Relaxed structures from a DFT study of a free-standing (101) film of 8 cation layers cut from polar orthorhombic (Pca21) HfO2; polar axis c, 1×2 cell, with 1 × (F⁻ added on the positive face and O replaced by F on the negative face) per 73 Å² cell

They can include metastable forms, forms that only their symmetry keeps from distorting, and reference structures, such as a clean host or a free molecule. Many lattices were held, and may come from another functional. Learned potentials proposed many of the starting structures, and made any amorphous part.

A film (2 F, 32 Hf and 63 O atoms), relaxed in r2SCAN+rVV10:
97
Lattice="5.0147 0 0 0 14.5163 0 0 0 30.6" pbc="T T F"
F 0.637 0.31 7.01
O 1.814 6.03 8.104
O 4.978 9.53 8.8
Hf 0.992 0.071 8.874
O 4.202 3.596 8.947
Hf 1.018 4.345 8.904
O 2.275 12.954 8.873
O 1.727 2.196 8.988
O 2.392 9.407 9.016
Hf 1.213 7.708 9.136
Hf 1.163 11.174 9.33
O 4.889 12.794 9.253
O 0.052 6.022 9.732
O 4.388 0.681 9.96
Hf 3.288 2.345 10.264
Hf 3.74 9.429 10.512
O 2.074 4.227 10.634
Hf 3.482 13.221 10.631
O 2.021 0.178 10.746
O 2.626 7.36 10.664
O 2.619 11.249 10.79
O 0.318 8.263 10.927
Hf 3.669 5.558 11.027
O 0.113 10.963 11.113
O 4.563 3.793 11.539
O 2.535 2.132 12.285
O 4.604 13.771 12.354
Hf 1.377 7.565 12.511
O 2.803 9.258 12.467
Hf 1.285 0.321 12.627
O 4.68 6.399 12.612
O 2.294 12.883 12.634
Hf 1.237 3.728 12.676
O 2.292 5.586 12.725
Hf 1.471 10.935 12.684
O 0.248 1.972 13.283
O 0.426 9.254 13.416
O 0.371 11.838 14.238
Hf 3.718 12.98 14.212
O 2.419 0.273 14.305
Hf 3.662 5.682 14.346
O 0.285 4.498 14.389
O 2.339 7.468 14.372
O 2.769 10.963 14.412
Hf 3.698 1.878 14.541
O 2.646 3.655 14.45
Hf 3.735 9.076 14.531
O 4.83 0.059 15.033
O 4.7 7.323 15.185
Hf 1.341 3.798 16.149
Hf 1.387 11.088 16.059
O 2.738 12.916 16.074
O 4.719 2.591 16.181
O 2.68 5.568 16.157
O 4.709 9.971 16.166
O 2.358 1.788 16.3
O 2.339 9.087 16.261
Hf 1.348 7.217 16.353
Hf 1.353 14.478 16.382
O 0.363 12.697 16.942
O 0.323 5.445 17.014
O 2.418 11.021 17.838
O 2.381 3.685 17.913
Hf 3.652 9.248 17.934
O 0.381 0.757 18.049
Hf 3.696 1.934 17.968
O 0.296 8.061 17.96
O 2.696 7.199 18.086
Hf 3.746 12.583 18.126
Hf 3.65 5.293 18.169
O 2.758 14.453 18.156
O 4.729 3.537 18.778
O 4.715 10.838 18.866
Hf 1.273 7.292 19.681
O 2.665 1.933 19.823
O 2.193 5.304 19.846
O 2.585 9.113 19.751
O 4.775 13.363 19.829
Hf 1.47 0.057 19.85
O 4.592 6.137 19.875
O 2.328 12.522 19.877
Hf 1.238 3.467 20.166
Hf 1.232 10.735 20.236
O 0.209 8.91 20.633
O 0.366 1.516 20.768
Hf 3.663 12.603 21.41
O 4.829 3.915 21.529
O 2.177 7.234 21.466
Hf 3.541 5.531 21.558
O 2.842 14.499 21.57
Hf 3.55 8.708 21.653
O 0.358 11.68 21.741
Hf 3.706 2.071 21.768
O 2.858 10.671 21.8
O 2.425 3.666 21.886
O 4.32 7.058 22.571
F 4.073 1.633 23.59

A film (2 F, 32 Hf and 63 O atoms), relaxed in r2SCAN+rVV10:
97
Lattice="5.0147 0 0 0 14.5163 0 0 0 30.3" pbc="T T F"
F 0.603 0.445 7.009
O 2.176 5.817 7.933
O 4.64 10.106 8.498
Hf 1.326 4.084 8.644
O 2.187 2.137 8.673
O 4.548 3.357 8.745
O 2.157 9.318 8.703
O 2.429 12.916 8.675
Hf 1.337 0.173 8.765
Hf 1.405 7.426 8.86
Hf 1.095 11.285 9.055
O 0.049 13.097 9.189
O 0.184 5.858 9.399
Hf 3.69 9.43 10.126
Hf 3.631 2.258 10.201
O 0.248 1.052 10.325
O 2.257 4.089 10.41
O 2.701 7.319 10.371
O 2.666 0.234 10.469
O 0.315 8.263 10.469
O 2.48 11.129 10.539
Hf 3.596 12.904 10.52
Hf 3.784 5.531 10.748
O 4.971 11.104 10.891
O 4.659 3.821 11.361
Hf 1.317 0.348 12.144
O 2.681 2.118 12.135
Hf 1.374 7.582 12.19
O 2.765 9.238 12.165
O 4.661 13.701 12.176
O 4.682 6.452 12.316
O 2.283 12.85 12.306
O 2.32 5.592 12.402
Hf 1.403 10.909 12.44
Hf 1.342 3.699 12.473
O 0.343 1.939 13.078
O 0.364 9.219 13.068
O 2.328 0.221 13.97
O 0.325 11.802 13.991
Hf 3.675 12.978 13.959
O 0.327 4.554 14.1
Hf 3.662 5.684 14.068
O 2.293 7.459 14.06
O 2.714 10.946 14.121
Hf 3.671 1.812 14.218
O 2.683 3.671 14.194
Hf 3.689 9.062 14.239
O 4.697 0.054 14.864
O 4.659 7.332 14.907
Hf 1.347 11.075 15.801
O 2.69 12.878 15.805
O 4.688 2.612 15.873
Hf 1.319 3.786 15.863
O 2.668 5.576 15.868
O 4.67 9.953 15.871
O 2.335 1.774 15.977
O 2.306 9.074 15.966
Hf 1.32 7.203 16.069
Hf 1.322 14.471 16.08
O 0.306 5.443 16.727
O 0.333 12.685 16.67
Hf 3.683 1.926 17.649
O 2.363 3.674 17.615
Hf 3.626 9.229 17.647
O 2.38 10.994 17.579
O 0.276 8.053 17.674
O 0.375 0.768 17.757
O 2.673 7.192 17.796
Hf 3.711 12.571 17.842
O 2.742 14.449 17.849
Hf 3.631 5.282 17.879
O 4.712 3.53 18.479
O 4.691 10.821 18.572
Hf 1.254 7.28 19.398
Hf 1.456 0.056 19.548
O 2.656 1.924 19.518
O 2.569 9.094 19.466
O 4.754 13.36 19.528
O 2.174 5.293 19.552
O 4.57 6.131 19.583
O 2.307 12.524 19.585
Hf 1.222 3.453 19.868
Hf 1.22 10.726 19.933
O 0.194 8.903 20.345
O 0.357 1.509 20.476
Hf 3.65 12.6 21.115
O 4.814 3.907 21.23
O 2.159 7.221 21.18
Hf 3.524 5.519 21.266
O 2.832 14.496 21.277
Hf 3.533 8.698 21.363
O 0.346 11.677 21.437
Hf 3.692 2.059 21.47
O 2.844 10.666 21.5
O 2.41 3.654 21.59
O 4.306 7.047 22.277
F 4.074 1.629 23.291

A film (2 F, 32 Hf and 63 O atoms), relaxed in r2SCAN+rVV10:
97
Lattice="5.0147 0 0 0 14.5163 0 0 0 29.6" pbc="T T F"
O 1.835 5.802 7.001
F 4.319 7.931 7.461
O 2.154 2.1 7.887
O 1.928 9.374 7.941
O 4.389 10.559 7.866
O 4.526 3.296 7.972
Hf 1.259 4.15 7.958
Hf 1.175 7.429 8.033
O 2.394 12.969 8.036
Hf 1.414 0.245 8.301
Hf 1.087 11.322 8.359
O 5.009 13.307 8.412
O 0.306 5.773 8.935
Hf 3.6 9.349 9.245
Hf 3.641 2.327 9.531
O 2.617 7.293 9.577
O 0.301 1.163 9.744
O 2.313 4.073 9.676
O 2.696 0.261 9.819
O 0.276 8.343 9.804
O 2.515 11.083 9.833
Hf 3.652 12.84 9.828
Hf 3.744 5.613 10.113
O 0.038 11.275 10.225
O 4.654 3.831 10.66
Hf 1.367 7.613 11.437
O 2.789 9.207 11.41
Hf 1.326 0.359 11.546
O 2.687 2.132 11.468
O 4.668 13.744 11.48
O 2.322 12.858 11.592
O 2.297 5.592 11.709
O 4.645 6.508 11.67
Hf 1.448 10.9 11.724
Hf 1.329 3.709 11.79
O 0.362 1.965 12.446
O 0.394 9.244 12.387
O 2.351 0.218 13.315
O 2.279 7.464 13.349
O 0.372 11.835 13.292
Hf 3.708 12.974 13.268
O 0.317 4.569 13.408
Hf 3.646 5.701 13.394
O 2.753 10.947 13.406
O 2.677 3.688 13.514
Hf 3.698 9.053 13.517
Hf 3.674 1.834 13.558
O 4.722 0.063 14.17
O 4.64 7.343 14.244
Hf 1.361 11.073 15.09
O 2.714 12.874 15.112
O 4.683 2.633 15.2
Hf 1.316 3.804 15.182
O 2.658 5.59 15.188
O 4.678 9.962 15.165
O 2.335 1.782 15.298
O 2.315 9.084 15.257
Hf 1.319 7.224 15.371
Hf 1.337 14.465 15.403
O 0.302 5.456 16.04
O 0.349 12.685 15.979
O 2.362 3.685 16.931
Hf 3.631 9.237 16.942
O 2.383 10.996 16.882
Hf 3.686 1.935 16.972
O 0.287 8.072 16.985
O 0.378 0.773 17.067
O 2.678 7.207 17.102
Hf 3.72 12.569 17.148
Hf 3.631 5.295 17.195
O 2.747 14.451 17.161
O 4.712 3.541 17.797
O 4.694 10.826 17.88
Hf 1.261 7.293 18.707
O 2.657 1.931 18.832
O 2.581 9.103 18.773
O 4.761 13.365 18.836
Hf 1.46 0.06 18.862
O 2.177 5.305 18.865
O 4.573 6.145 18.894
O 2.317 12.528 18.892
Hf 1.226 3.463 19.182
Hf 1.227 10.731 19.237
O 0.206 8.913 19.66
O 0.358 1.516 19.784
Hf 3.656 12.604 20.424
O 4.818 3.916 20.544
O 2.165 7.231 20.491
Hf 3.529 5.531 20.579
O 2.835 14.502 20.586
Hf 3.54 8.708 20.671
O 0.353 11.684 20.742
Hf 3.696 2.068 20.781
O 2.851 10.674 20.812
O 2.414 3.662 20.901
O 4.311 7.056 21.588
F 4.089 1.633 22.599

A film (2 F, 32 Hf and 63 O atoms), relaxed in r2SCAN+rVV10:
97
Lattice="5.0147 0 0 0 14.5163 0 0 0 30.3" pbc="T T F"
F 0.591 7.718 7.01
O 2.181 13.084 7.933
O 4.641 2.857 8.493
Hf 1.327 11.351 8.64
O 2.159 2.07 8.699
O 2.43 5.668 8.67
O 2.188 9.404 8.668
O 4.548 10.628 8.743
Hf 1.337 7.441 8.76
Hf 1.407 0.178 8.856
Hf 1.097 4.036 9.051
O 0.05 5.848 9.185
O 0.186 13.127 9.395
Hf 3.692 2.181 10.123
Hf 3.631 9.525 10.197
O 0.248 8.32 10.32
O 2.703 0.071 10.367
O 2.256 11.355 10.406
O 0.318 1.015 10.464
O 2.482 3.88 10.535
Hf 3.596 5.656 10.516
O 2.666 7.501 10.464
Hf 3.784 12.797 10.741
O 4.972 3.856 10.887
O 4.658 11.088 11.358
Hf 1.318 7.615 12.14
O 2.681 9.385 12.131
Hf 1.375 0.333 12.185
O 2.767 1.99 12.161
O 4.661 6.452 12.172
O 2.284 5.601 12.302
O 4.683 13.718 12.31
Hf 1.405 3.659 12.436
O 2.32 12.859 12.396
Hf 1.342 10.966 12.469
O 0.366 1.97 13.064
O 0.344 9.206 13.074
O 0.327 4.553 13.987
Hf 3.677 5.729 13.954
O 2.329 7.487 13.966
O 2.295 0.209 14.055
O 2.716 3.697 14.118
O 0.328 11.821 14.096
Hf 3.663 12.951 14.062
Hf 3.69 1.812 14.235
Hf 3.672 9.08 14.214
O 2.684 10.938 14.188
O 4.661 0.082 14.902
O 4.698 7.321 14.861
Hf 1.349 3.825 15.797
O 2.691 5.629 15.801
O 4.671 2.703 15.867
O 4.689 9.879 15.869
Hf 1.321 11.053 15.859
O 2.67 12.843 15.863
O 2.308 1.824 15.962
O 2.336 9.04 15.973
Hf 1.323 7.222 16.076
Hf 1.321 14.469 16.065
O 0.335 5.436 16.667
O 0.309 12.71 16.725
Hf 3.628 1.978 17.644
O 2.38 3.744 17.576
Hf 3.685 9.193 17.646
O 2.364 10.941 17.611
O 0.278 0.803 17.669
Hf 3.713 5.321 17.838
O 2.743 7.199 17.845
O 0.377 8.035 17.753
O 2.675 14.458 17.792
Hf 3.633 12.548 17.875
O 4.713 10.796 18.476
O 4.691 3.571 18.568
Hf 1.256 0.029 19.394
O 2.571 1.843 19.462
O 4.755 6.11 19.524
Hf 1.458 7.323 19.545
O 2.657 9.19 19.515
O 2.176 12.558 19.548
O 2.309 5.274 19.582
O 4.571 13.397 19.579
Hf 1.222 3.475 19.928
Hf 1.223 10.719 19.866
O 0.196 1.653 20.341
O 0.359 8.774 20.475
Hf 3.652 5.35 21.111
O 4.815 11.173 21.228
O 2.16 14.486 21.176
O 2.834 7.246 21.273
Hf 3.525 12.785 21.263
Hf 3.535 1.447 21.359
O 0.347 4.427 21.432
O 2.846 3.416 21.495
Hf 3.692 9.325 21.467
O 2.411 10.92 21.587
O 4.307 14.313 22.273
F 4.071 8.896 23.29

A film (2 F, 32 Hf and 63 O atoms), relaxed in r2SCAN+rVV10:
97
Lattice="5.0147 0 0 0 14.5163 0 0 0 30.4" pbc="T T F"
F 0.734 7.576 7.025
O 4.639 2.775 8.621
O 4.481 10.305 8.646
O 2.155 2.032 8.808
O 2.406 5.621 8.777
Hf 1.3 7.378 8.843
O 2.389 12.952 8.791
O 2.052 9.37 8.879
Hf 1.37 0.178 9.077
Hf 1.076 3.995 9.147
Hf 1.087 11.248 9.126
O 0.005 5.781 9.23
O 4.996 13.179 9.197
Hf 3.613 9.429 10.237
Hf 3.664 2.171 10.265
O 0.214 8.187 10.441
O 2.67 0.192 10.623
O 0.291 0.975 10.6
O 2.46 3.863 10.637
Hf 3.592 5.628 10.613
O 2.644 7.453 10.551
Hf 3.643 12.843 10.635
O 2.452 11.172 10.665
O 4.961 3.834 10.991
O 4.976 11.145 11.001
Hf 1.306 7.581 12.23
O 2.745 2.036 12.327
O 4.653 6.399 12.287
O 2.727 9.301 12.278
O 4.669 13.641 12.299
Hf 1.315 0.312 12.36
O 2.276 5.588 12.405
O 2.293 12.857 12.453
Hf 1.39 3.664 12.554
Hf 1.391 10.921 12.55
O 0.31 9.225 13.088
O 0.336 1.983 13.171
O 0.314 4.548 14.115
Hf 3.661 5.717 14.064
O 2.295 7.461 14.088
O 0.313 11.787 14.128
Hf 3.672 12.952 14.087
O 2.316 0.204 14.162
Hf 3.67 1.827 14.34
O 2.699 3.715 14.251
Hf 3.662 9.052 14.297
O 2.696 10.938 14.253
O 4.705 0.068 14.909
O 4.693 7.325 14.941
Hf 1.333 3.828 15.916
O 2.691 5.629 15.926
O 4.694 9.879 15.944
Hf 1.322 11.057 15.922
O 2.678 12.843 15.921
O 4.662 2.695 15.977
O 2.299 1.82 16.066
O 2.335 9.048 16.052
Hf 1.323 14.456 16.147
Hf 1.321 7.225 16.17
O 0.327 5.449 16.771
O 0.303 12.703 16.783
O 0.259 0.779 17.747
Hf 3.623 1.975 17.743
O 2.364 3.738 17.693
Hf 3.681 9.204 17.727
O 2.359 10.949 17.678
O 0.373 8.048 17.843
Hf 3.698 5.326 17.936
O 2.738 7.213 17.937
Hf 3.629 12.549 17.946
O 2.663 14.45 17.877
O 4.707 10.805 18.559
O 4.684 3.574 18.656
Hf 1.246 0.025 19.48
O 2.558 1.835 19.553
O 4.746 6.119 19.616
Hf 1.45 7.334 19.633
O 2.649 9.203 19.599
O 2.17 12.556 19.628
O 2.299 5.286 19.676
O 4.564 13.392 19.659
Hf 1.219 3.478 20.012
Hf 1.212 10.724 19.954
O 0.182 1.653 20.416
O 0.349 8.782 20.563
Hf 3.646 5.357 21.202
O 4.806 11.176 21.317
Hf 3.516 12.785 21.344
O 2.149 14.484 21.263
Hf 3.526 1.447 21.444
O 2.827 7.257 21.363
O 0.339 4.426 21.517
O 2.839 3.418 21.577
Hf 3.683 9.33 21.556
O 2.401 10.925 21.676
O 4.301 14.314 22.354
F 4.081 8.902 23.375

A film (2 F, 32 Hf and 63 O atoms), relaxed in r2SCAN+rVV10:
97
Lattice="5.0147 0 0 0 14.5163 0 0 0 29.6" pbc="T T F"
O 1.829 13.059 6.997
F 4.316 0.671 7.459
O 1.926 2.115 7.938
O 4.386 3.299 7.865
O 2.15 9.357 7.885
Hf 1.172 0.17 8.03
O 2.391 5.71 8.035
O 4.522 10.556 7.971
Hf 1.256 11.407 7.956
Hf 1.411 7.502 8.299
Hf 1.085 4.062 8.357
O 5.006 6.048 8.409
O 0.306 13.031 8.936
Hf 3.597 2.089 9.243
Hf 3.638 9.584 9.529
O 2.615 0.034 9.574
O 0.298 8.42 9.742
O 2.31 11.33 9.675
O 0.275 1.085 9.802
O 2.513 3.823 9.831
Hf 3.649 5.58 9.826
O 2.693 7.518 9.817
Hf 3.741 12.869 10.11
O 0.036 4.017 10.223
O 4.651 11.088 10.659
Hf 1.364 0.353 11.435
O 2.787 1.947 11.408
O 4.665 6.485 11.478
Hf 1.323 7.616 11.544
O 2.685 9.389 11.466
O 2.319 5.599 11.59
Hf 1.445 3.641 11.722
O 2.294 12.849 11.707
O 4.642 13.766 11.667
Hf 1.326 10.966 11.788
O 0.392 1.985 12.385
O 0.359 9.223 12.444
O 2.276 0.204 13.347
O 0.37 4.576 13.29
Hf 3.706 5.715 13.266
O 2.348 7.475 13.313
O 2.751 3.688 13.404
O 0.315 11.826 13.406
Hf 3.643 12.958 13.392
Hf 3.696 1.794 13.515
O 2.675 10.945 13.512
Hf 3.671 9.091 13.556
O 4.638 0.084 14.242
O 4.719 7.32 14.168
Hf 1.359 3.814 15.088
O 2.712 5.615 15.11
O 4.676 2.702 15.162
O 4.681 9.89 15.198
Hf 1.314 11.061 15.18
O 2.656 12.846 15.186
O 2.313 1.825 15.254
O 2.333 9.04 15.296
Hf 1.334 7.206 15.401
Hf 1.317 14.481 15.369
O 0.347 5.426 15.977
O 0.3 12.713 16.038
Hf 3.63 1.977 16.94
O 2.381 3.737 16.88
O 2.36 10.941 16.929
O 0.286 0.813 16.982
Hf 3.684 9.192 16.97
Hf 3.718 5.31 17.145
O 0.377 8.031 17.066
O 2.677 14.464 17.1
O 2.745 7.192 17.159
Hf 3.629 12.551 17.192
O 4.71 10.798 17.795
O 4.692 3.566 17.876
Hf 1.259 0.034 18.705
O 2.58 1.843 18.771
O 4.759 6.106 18.833
O 2.656 9.187 18.831
O 2.315 5.269 18.89
Hf 1.459 7.317 18.86
O 2.175 12.561 18.862
O 4.571 13.402 18.892
Hf 1.226 3.471 19.233
Hf 1.224 10.719 19.18
O 0.204 1.653 19.657
O 0.357 8.772 19.785
Hf 3.655 5.344 20.421
O 4.816 11.172 20.541
O 2.164 14.488 20.488
O 2.835 7.242 20.584
Hf 3.527 12.787 20.576
Hf 3.539 1.449 20.668
O 0.353 4.425 20.738
O 2.85 3.414 20.809
Hf 3.694 9.324 20.781
O 2.412 10.919 20.898
O 4.31 14.313 21.586
F 4.074 8.894 22.603
